Relaxed structures: amorphous Ge34Sb12Se54

A learned potential made each cell by melting and quenching, and DFT then relaxed it at 0 K.

A cell of the glass, with its volume free (Ge34Sb12Se54), relaxed in r2SCAN+rVV10:
100
Lattice="14.1879 0 0 0 14.1879 0 0 0 14.1879" pbc="T T T"
Se 2.922 2.685 0.132
Se 6.145 0.746 0.492
Ge 1.605 6.135 0.818
Ge 4.061 13.651 0.8
Se 10.655 3.28 0.928
Se 0.485 11.882 1.07
Se 0.619 8.327 1.172
Se 8.994 10.047 1.22
Ge 9.32 5.439 1.338
Sb 4.217 6.621 1.332
Se 7.118 4.205 1.545
Ge 11.426 9.859 1.466
Se 10.425 13.589 1.461
Sb 0.025 0.196 1.642
Se 5.059 11.513 1.571
Se 0.287 4.529 2.033
Ge 8.548 2.11 2.158
Se 11.345 7.66 2.402
Ge 2.646 0.736 2.617
Sb 8.554 12.175 2.709
Se 7 7.675 2.763
Ge 13.109 11.281 2.792
Ge 13.587 7.8 3.183
Sb 4.02 4.496 3.276
Sb 3.138 8.577 3.251
Ge 4.835 12.325 3.796
Se 5.739 0.391 3.918
Sb 6.691 5.338 3.944
Se 2.482 12.628 4.002
Se 13.33 13.396 3.968
Ge 0.47 5.737 4.093
Ge 5.556 8.673 4.423
Se 9.366 2.955 4.467
Se 13.847 9.778 4.5
Se 10.189 11.217 4.521
Sb 2.819 6.343 5.136
Sb 10.603 13.721 5.115
Se 6.169 10.9 5.177
Se 2.399 2.082 5.293
Se 13.377 4.171 5.36
Se 9.487 7.81 5.439
Ge 4.52 1.191 5.843
Ge 1.703 13.931 6.116
Ge 8.153 1.994 6.255
Ge 11.846 7.322 6.287
Se 5.829 7.322 6.407
Se 8.069 13.785 6.409
Se 5.997 2.916 6.702
Ge 11.729 1.808 6.862
Sb 8.227 6.139 6.918
Se 3.865 13.697 7.317
Se 11.588 13.448 7.532
Ge 0.201 4.12 7.567
Se 0.519 11.189 7.603
Se 11.038 5.392 7.729
Ge 9.224 9.598 7.678
Se 2.571 4.177 7.872
Se 2.83 8.093 8.063
Se 9.532 2.45 8.168
Se 11.659 9.021 8.306
Se 13.51 2.116 8.472
Ge 9.245 14.041 8.728
Se 13.921 6.027 8.92
Ge 2.12 6.103 9.24
Se 8.472 7.643 9.172
Ge 1.413 9.62 9.156
Ge 10.797 7.048 9.432
Se 6.066 13.177 9.44
Se 5.737 9.507 9.539
Sb 0.969 12.992 9.491
Se 5.68 5.629 9.933
Se 9.354 11.226 9.935
Se 2.7 11.192 10.425
Ge 6.999 11.293 10.457
Ge 7.065 0.901 10.628
Se 4.779 2.244 10.771
Se 0.041 8.646 10.773
Ge 5.723 7.665 11.122
Se 1.1 2.025 11.25
Se 13.337 12.387 11.172
Se 11.98 3.967 11.44
Ge 2.951 5.691 11.562
Se 8.246 3.716 12.047
Sb 11.447 6.452 11.998
Se 10.977 0.607 12.086
Ge 5.123 4.38 12.12
Se 3.606 7.966 12.173
Ge 0.635 10.684 12.231
Ge 3.094 1.436 12.32
Ge 10.329 2.811 12.73
Sb 9.59 10.647 12.739
Se 3.367 13.31 12.676
Se 0.807 5.584 12.792
Se 6.633 11.421 12.821
Ge 7.182 13.841 12.861
Ge 8.969 5.84 13.001
Se 7.28 7.574 12.97
Ge 0.506 3.05 13.444
Se 12.112 9.902 13.378
Ge 9.562 13.345 13.408

A cell of the glass, with its volume free (Ge34Sb12Se54), relaxed in r2SCAN+rVV10:
100
Lattice="14.1433 0 0 0 14.1433 0 0 0 14.1433" pbc="T T T"
Se 12.414 3.815 0.327
Ge 7.694 1.913 0.385
Sb 8.601 5.815 0.527
Sb 11.771 13.159 0.648
Ge 2.974 3.537 0.691
Ge 3.699 11.833 0.714
Se 1.255 0.092 0.848
Ge 7.049 9.782 0.849
Ge 3.439 1.108 1.084
Se 0.885 10.489 1.227
Se 2.741 7.102 1.441
Se 5.14 4.218 1.48
Se 13.269 7.442 1.5
Se 8.986 3.339 2.116
Se 6.073 7.894 2.234
Se 10 7.13 2.353
Ge 13.154 11.523 2.379
Se 1.03 3.858 2.619
Sb 12.786 5.082 2.61
Ge 1.098 8.429 2.824
Ge 10.362 13.847 2.845
Se 8.036 13.999 2.807
Se 11.805 1.685 3.041
Se 5.024 11.614 3.117
Se 4.011 0.991 3.382
Ge 4.208 9.262 3.521
Ge 5.077 3.205 3.707
Se 12.171 9.803 3.672
Ge 7.592 2.191 3.761
Se 8.828 10.3 3.822
Sb 8.086 7.763 3.995
Se 0.214 12.627 4.215
Ge 2.693 4.062 4.511
Ge 6.732 10.947 4.662
Se 2.874 6.495 4.996
Sb 12.903 0.613 5.077
Se 10.828 13.179 5.156
Se 10.667 4.639 5.367
Se 5.55 9.117 5.663
Ge 12.707 11.145 5.681
Ge 8.882 3.101 5.89
Se 2.985 13.168 6.311
Se 13.401 6.497 6.352
Se 1.15 9.91 6.379
Se 6.872 12.604 6.383
Se 5.371 1.662 6.582
Se 1.535 3.498 6.726
Se 7.203 4.75 6.713
Ge 1.514 5.862 6.795
Sb 12.289 4.332 7.344
Se 9.14 8.23 7.32
Ge 4.999 11.254 7.61
Ge 1.523 11.918 7.687
Se 9.749 1.866 7.822
Sb 9.167 12.582 7.958
Sb 3.495 0.891 8.157
Ge 6.14 3.215 8.248
Sb 6.825 7.266 8.182
Se 13.907 13.372 8.286
Ge 1.148 8.875 8.595
Se 2.43 6.869 8.778
Ge 8.725 10.088 8.759
Se 10.929 5.673 9.302
Se 6.405 9.855 9.34
Ge 7.899 1.861 9.377
Se 13.099 8.664 9.394
Se 4.234 3.654 9.618
Se 2.292 10.734 9.642
Se 4.968 13.201 9.602
Ge 7.353 13.591 9.688
Ge 12.868 11.725 9.925
Ge 13.323 6.283 10.139
Se 7.566 6.157 10.354
Se 10.91 13.316 10.358
Se 12.85 2.739 10.454
Se 9.988 9.607 10.717
Ge 10.874 3.937 11.053
Se 2.039 0.513 11.321
Ge 8.852 2.624 11.486
Ge 6.437 7.944 11.694
Ge 9.747 11.747 11.741
Sb 4.179 2.125 11.892
Se 7.539 12.607 11.872
Sb 2.109 4.11 12.277
Se 1.371 8.414 12.332
Se 12.294 7.05 12.371
Se 13.809 12.163 12.376
Sb 0.088 2.02 12.642
Se 4.683 6.386 12.578
Se 7.167 3.738 12.704
Ge 1.987 12.829 13.069
Se 9.822 1.302 13.2
Ge 10.928 5.213 13.188
Se 8.299 8.222 13.433
Ge 13.563 9.812 13.356
Se 4.859 10.071 13.444
Ge 3.445 8.097 13.579
Ge 0.351 6.356 13.679
Se 10.354 11.132 13.983
Se 4.984 13.789 14.047

A cell of the glass, with its volume free (Ge34Sb12Se54), relaxed in r2SCAN+rVV10:
100
Lattice="14.1624 0 0 0 14.1624 0 0 0 14.1624" pbc="T T T"
Se 13.193 7.501 0.122
Sb 10.524 10.287 0.14
Se 0.427 3.931 0.413
Ge 1.007 10.276 0.515
Se 10.747 13.542 0.46
Sb 6.436 0.904 0.875
Ge 12.274 1.404 0.927
Se 5.434 9.289 1.501
Se 8.735 11.334 1.708
Ge 13.408 5.752 1.846
Ge 7.765 9.161 1.776
Se 0.603 0.607 1.939
Se 6.439 5.769 1.853
Se 3.662 3.39 2.105
Se 2.6 11.463 2.232
Ge 1.378 2.883 2.336
Ge 9.609 2.871 2.379
Se 13.112 11.834 2.646
Se 1.37 6.764 2.658
Se 7.457 2.047 2.978
Se 10.16 5.055 3.069
Se 11.458 1.711 3.314
Sb 4.77 7.489 3.302
Ge 8.044 6.008 3.453
Ge 1.074 12.866 3.678
Se 8.798 8.265 3.772
Ge 3.026 9.73 4.036
Ge 13.349 8.961 4.095
Se 3.593 0.508 4.159
Sb 5.511 12.957 4.189
Se 0.539 3.377 4.5
Ge 11.896 12.099 4.634
Sb 9.618 13.57 4.615
Ge 0.833 5.751 4.693
Ge 6.308 9.436 4.853
Ge 4.842 2.38 5.249
Se 12.975 6.744 5.482
Se 7.066 5.509 5.601
Se 1.059 9.987 5.59
Se 11.617 9.987 5.616
Se 4.335 11.111 5.632
Se 8.392 11.502 5.812
Ge 8.129 3.27 5.995
Se 13.264 13.58 6.172
Sb 6.534 0.428 6.35
Se 2.39 6.247 6.418
Se 10.446 4.388 6.573
Ge 11.088 0.32 6.724
Ge 8.516 7.391 6.835
Se 6.488 8.658 7.198
Sb 0.737 7.967 7.429
Se 3.472 2.581 7.477
Ge 11.52 2.569 7.794
Ge 5.124 4.509 8.004
Se 13.706 3.468 8.054
Ge 8.985 11.521 8.089
Se 2.843 13.024 8.122
Ge 4.603 0.479 8.19
Se 7.093 3.02 8.205
Ge 12.803 11.899 8.361
Se 10.207 9.528 8.568
Ge 1.348 0.766 8.655
Se 10.516 13.295 8.773
Ge 10.345 5.029 8.935
Ge 4.263 9.653 9.206
Sb 12.958 5.711 9.3
Se 8.322 6.239 9.26
Se 2.648 7.773 9.469
Se 7.035 11.818 9.461
Se 10.281 2.805 9.823
Se 13.723 13.596 10.027
Se 13.838 9.958 10.307
Ge 4.772 1.002 10.623
Se 4.521 4.513 10.559
Sb 8.992 8.601 10.714
Se 2.402 1.51 10.88
Se 5.783 8.654 10.967
Ge 3.193 11.279 10.985
Ge 6.452 2.883 11.126
Ge 0.807 11.85 11.139
Se 11.476 7.86 11.22
Se 8.57 0.538 11.518
Ge 1.133 8.144 11.523
Se 13.266 4.573 11.575
Ge 7.948 12.413 11.596
Se 9.99 11.176 11.826
Ge 4.435 13.158 12.038
Sb 5.643 6.357 12.118
Se 2.731 9.664 12.849
Sb 11.559 5.98 13.01
Se 6.296 12.051 13.221
Ge 1.221 0.501 13.35
Se 0.02 12.249 13.413
Se 3.474 6.332 13.562
Se 6.075 3.162 13.673
Sb 3.298 3.706 13.701
Ge 8.924 0.707 13.9
Se 8.983 8.138 14.146
Se 3.441 13.949 14.07
Se 9.831 2.938 14.153

A cell of the glass, with its volume free (Ge34Sb12Se54), relaxed in r2SCAN+rVV10:
100
Lattice="14.1921 0 0 0 14.1921 0 0 0 14.1921" pbc="T T T"
Se 12.825 8.417 0.229
Ge 7.407 0.521 0.325
Se 8.749 12.551 0.286
Ge 6.984 10.659 0.454
Se 10.292 4.777 0.618
Se 3.027 13.98 0.89
Ge 4.392 3.491 1.011
Sb 0.677 9.89 1.377
Sb 12.377 0.924 1.506
Se 6.867 4.299 1.482
Sb 0.709 2.357 1.743
Ge 5.304 14.136 1.75
Ge 3.444 6.521 1.891
Se 13.539 4.684 2.191
Se 8.802 1.116 2.328
Ge 11.37 3.342 2.409
Se 8.579 7.334 2.364
Se 1.385 7.438 2.449
Ge 8.351 9.754 2.417
Ge 11.745 7.812 2.58
Se 10.759 10.174 2.595
Se 5.063 8.004 2.799
Ge 3.165 10.941 3.044
Se 3.366 4.483 3.059
Ge 7.349 2.733 3.24
Se 5.412 12.174 3.201
Se 5.145 1.719 3.454
Se 1.563 12.757 3.71
Se 13.325 8.898 4.238
Se 12.807 0.285 4.519
Sb 0.265 2.32 4.573
Ge 10.535 5.016 4.564
Sb 5.819 6.255 4.649
Ge 8.052 7.705 4.7
Se 7.54 10.024 4.685
Se 9.944 12.675 4.907
Se 8.235 3.852 5.139
Ge 11.198 9.784 5.068
Ge 2.301 0.366 5.365
Sb 10.419 1.048 5.359
Ge 3.468 10.061 5.398
Ge 4.84 13.555 5.421
Se 0.659 5.676 5.461
Ge 14.139 11.904 5.587
Se 10.08 7.405 5.875
Se 7.019 0.254 6.164
Ge 4.272 7.849 6.157
Se 1.356 9.884 6.593
Se 11.488 3.852 6.664
Ge 2.38 6.452 6.899
Se 4.678 11.512 6.944
Ge 10.074 12.403 7.243
Ge 13.62 4.74 7.265
Se 1.099 13.473 7.297
Se 3.878 4.616 7.367
Se 12.03 11.111 7.847
Se 10.29 0.494 7.925
Se 0.556 2.819 8.272
Se 8.271 11.293 8.256
Ge 2.426 11.544 8.287
Se 4.972 8.492 8.363
Se 4.241 0.06 8.733
Sb 6.898 0.317 8.689
Se 13.168 6.451 8.855
Se 8.061 6.574 8.984
Se 6.443 2.925 9.066
Ge 2.577 3.722 9.175
Sb 1.367 7.374 9.23
Ge 9.501 9.572 9.558
Sb 5.522 6.351 9.717
Se 12.952 0.062 9.938
Ge 4.369 2.12 9.893
Ge 12.426 11.993 10.04
Se 9.705 3.204 10.449
Se 14.08 10.387 10.639
Se 2.288 5.468 10.766
Ge 9.028 5.454 10.839
Sb 12.172 3.156 11.276
Ge 7.527 9.58 11.277
Se 2.523 12.877 11.398
Se 10.574 11.172 11.479
Se 6.534 11.801 11.482
Se 10.733 6.839 11.69
Se 5.468 8.274 11.684
Sb 8.734 13.063 11.853
Se 4.962 1.676 12.184
Ge 13.879 0.134 12.278
Se 1.244 2.183 12.292
Se 7.212 5.081 12.39
Ge 1.072 11.334 12.536
Ge 2.942 0.595 12.816
Ge 11.889 5.191 13.002
Se 11.706 1.263 13.079
Se 8.541 9.095 13.417
Se 2.247 9.517 13.497
Ge 8.41 3.315 13.84
Ge 6.448 7.134 13.822
Se 3.961 5.772 13.889
Sb 14.13 6.179 14.186
Se 13.803 12.118 14.171

A cell of the glass, with its volume free (Ge34Sb12Se54), relaxed in r2SCAN+rVV10:
100
Lattice="14.2069 0 0 0 14.2069 0 0 0 14.2069" pbc="T T T"
Ge 7.93 11.451 0.236
Se 13.508 12.206 0.327
Se 5.948 14.071 0.345
Se 11.958 3.869 0.433
Se 9.523 9.557 0.648
Se 2.093 9.651 0.655
Sb 4.232 12.105 0.665
Se 4 6.86 0.942
Se 8.98 6.076 0.987
Ge 13.808 2.8 1.485
Ge 7.181 4.646 1.562
Se 8.173 2.519 1.652
Se 2.216 0.041 2.263
Se 1.085 4.349 2.421
Se 11.031 0.103 2.619
Sb 13.293 6.104 2.676
Sb 11.347 10.708 3.197
Se 4.829 2.683 3.43
Se 7.598 7.842 3.633
Sb 12.826 1.574 3.684
Se 0.307 10.078 3.65
Se 8.841 11.694 3.715
Se 11.483 4.565 3.761
Ge 6.823 5.593 3.819
Se 4.031 9.588 3.931
Ge 3.722 0.678 3.974
Sb 7.264 1.888 4.001
Se 11.236 8.302 4.134
Ge 0.686 14.021 4.203
Se 5.257 13.129 4.384
Se 4.627 6.086 4.727
Ge 10.285 13.341 4.692
Se 0.249 6.676 4.944
Ge 5.692 8.294 4.963
Ge 3.576 11.576 5.194
Ge 1.019 11.741 5.185
Se 7.997 4.106 5.258
Ge 13.272 8.831 5.466
Se 11.92 11.869 5.56
Se 2.187 1.011 5.75
Ge 12.837 4.734 5.873
Se 9.823 0.961 6.18
Ge 12.027 2.209 6.465
Se 10.801 5.767 7.05
Se 7.924 12.462 7.13
Se 6.024 1.432 7.21
Se 2.637 7.491 7.157
Se 6.299 8.425 7.22
Se 13.484 0.322 7.27
Ge 4.895 6.323 7.406
Se 4.315 11.214 7.528
Se 1.251 4.282 7.677
Sb 0.476 10.999 7.739
Ge 8.145 2.806 7.99
Ge 4.668 3.408 8.185
Ge 8.756 10.527 8.347
Ge 11.38 7.661 8.63
Ge 2.702 9.54 8.554
Sb 2.509 12.824 8.741
Ge 6.999 13.934 8.677
Se 12.047 2.815 9.077
Sb 11.743 14.187 9.162
Ge 10.29 4.585 9.288
Sb 1.338 6.225 9.313
Se 11.156 11.196 9.303
Ge 0.622 2.541 9.366
Se 6.676 4.231 9.487
Se 8.992 7.689 9.624
Se 8.591 1.05 9.923
Se 3.508 2.008 10.001
Se 5.739 12.772 10.334
Se 3.774 5.91 10.383
Ge 7.248 10.754 10.519
Se 11.957 6.031 10.694
Se 13.726 13.879 10.899
Ge 2.778 11.308 11.055
Se 0.617 10.162 11.322
Ge 7.041 2.506 11.352
Ge 3.081 3.864 11.417
Se 0.735 4.26 11.399
Sb 4.619 9.358 11.457
Ge 10.093 7.203 11.646
Ge 10.87 11.203 11.643
Se 8.683 12.13 12.074
Ge 5.055 0.479 12.349
Se 9.161 3.414 12.331
Se 6.464 6.284 12.289
Sb 12.595 2.317 12.622
Ge 12.317 12.939 12.61
Se 2.839 13.046 12.797
Ge 8.682 5.655 12.896
Ge 10.875 9.127 12.982
Sb 2.625 7.786 13.099
Se 10.883 0.433 13.339
Se 4.054 3.326 13.524
Ge 0.145 10.192 13.647
Se 12.938 8.28 13.824
Se 5.753 10.165 13.816
Se 0.48 1.466 13.951
Ge 5.382 5.261 14.142

A cell of the glass, with its volume free (Ge34Sb12Se54), relaxed in r2SCAN+rVV10:
100
Lattice="14.0849 0 0 0 14.0849 0 0 0 14.0849" pbc="T T T"
Ge 8.067 6.249 0.343
Ge 5.029 4.57 0.418
Sb 1.683 5.563 0.367
Se 4.047 0.789 0.491
Ge 6.311 1.947 0.497
Se 0.653 13.768 0.473
Ge 6.72 12.225 0.712
Se 13.185 8.575 0.836
Se 9.051 11.54 0.782
Sb 9.66 0.438 0.897
Se 10.313 6.473 1.088
Ge 10.88 4.165 1.226
Ge 12.998 12.417 1.434
Ge 3.296 11.323 1.509
Se 9.116 2.856 2.025
Se 6.493 5.774 2.008
Se 2.807 8.883 2.034
Se 5.626 10.631 1.993
Se 7.249 0.065 2.101
Se 3.166 4.554 2.186
Se 12.881 3.871 2.459
Ge 0.579 9.152 2.6
Se 11.607 13.867 2.687
Se 1.392 1.04 3.463
Se 13.91 11.322 3.454
Sb 10.796 9.991 3.571
Se 8.527 8.849 3.817
Ge 3.935 1.53 4.016
Ge 2.013 12.697 4.001
Se 0.2 7.46 4.216
Ge 12.13 4.233 4.675
Se 6.806 2.048 4.841
Se 10.785 6.168 4.861
Sb 3.292 7.194 5.043
Se 8.014 12.378 4.982
Se 5.935 6.744 5.33
Ge 12.188 8.138 5.257
Sb 8.57 3.831 5.412
Se 3.253 9.783 5.54
Se 4.626 13.275 5.465
Ge 1.04 2.216 5.572
Se 10.764 2.452 5.602
Se 0.101 4.385 5.808
Sb 10.374 11.661 5.925
Ge 6.836 0.043 6.099
Se 3.288 2.664 6.116
Sb 9.039 9.156 6.43
Ge 1.255 13.063 6.414
Se 13.816 0.769 6.893
Sb 6.499 10.423 7.057
Se 0.193 11.125 7.336
Se 2.65 6.147 7.356
Ge 6.236 6.638 7.652
Ge 12.897 7.942 7.75
Ge 2.288 9.95 7.702
Se 8.685 6.379 7.836
Sb 3.427 13.741 7.882
Ge 8.147 3.972 8.097
Se 10.881 13.966 8.234
Se 6.752 0.322 8.406
Se 12.18 5.754 8.396
Ge 1.285 7.778 8.408
Ge 11.649 2.26 8.674
Se 5.83 4.488 8.656
Se 5.632 8.582 8.836
Se 3.68 11.408 8.996
Ge 7.789 12.045 8.984
Se 1.664 3.136 9.295
Se 9.484 9.547 9.459
Ge 11.894 9.511 9.487
Se 9.502 3.134 9.836
Sb 12.664 12.18 9.951
Ge 9.208 13.894 10.031
Ge 8.854 7.241 10.156
Se 1.341 7.177 10.684
Sb 11.123 5.938 10.792
Ge 3.734 6.394 10.8
Se 12.94 1.475 10.898
Ge 14.014 3.916 10.873
Ge 3.138 3.908 10.997
Se 6.807 11.223 11.125
Se 2.08 0.063 11.18
Se 5.034 2.43 11.175
Ge 6.719 6.834 11.532
Se 12.175 8.236 11.505
Se 10.783 12.661 11.739
Se 14.021 10.825 12.045
Ge 4.19 0.473 12.235
Ge 6.17 13.066 12.505
Se 7.654 0.889 12.624
Se 7.794 4.791 12.603
Sb 9.766 10.251 12.652
Ge 1.568 12.451 12.769
Se 1.586 3.406 12.868
Se 11.565 3.585 13.142
Se 3.423 11.078 13.1
Ge 12.074 1.234 13.168
Se 3.751 6.711 13.292
Se 7.494 8.359 13.434
Ge 12.328 10.57 13.915
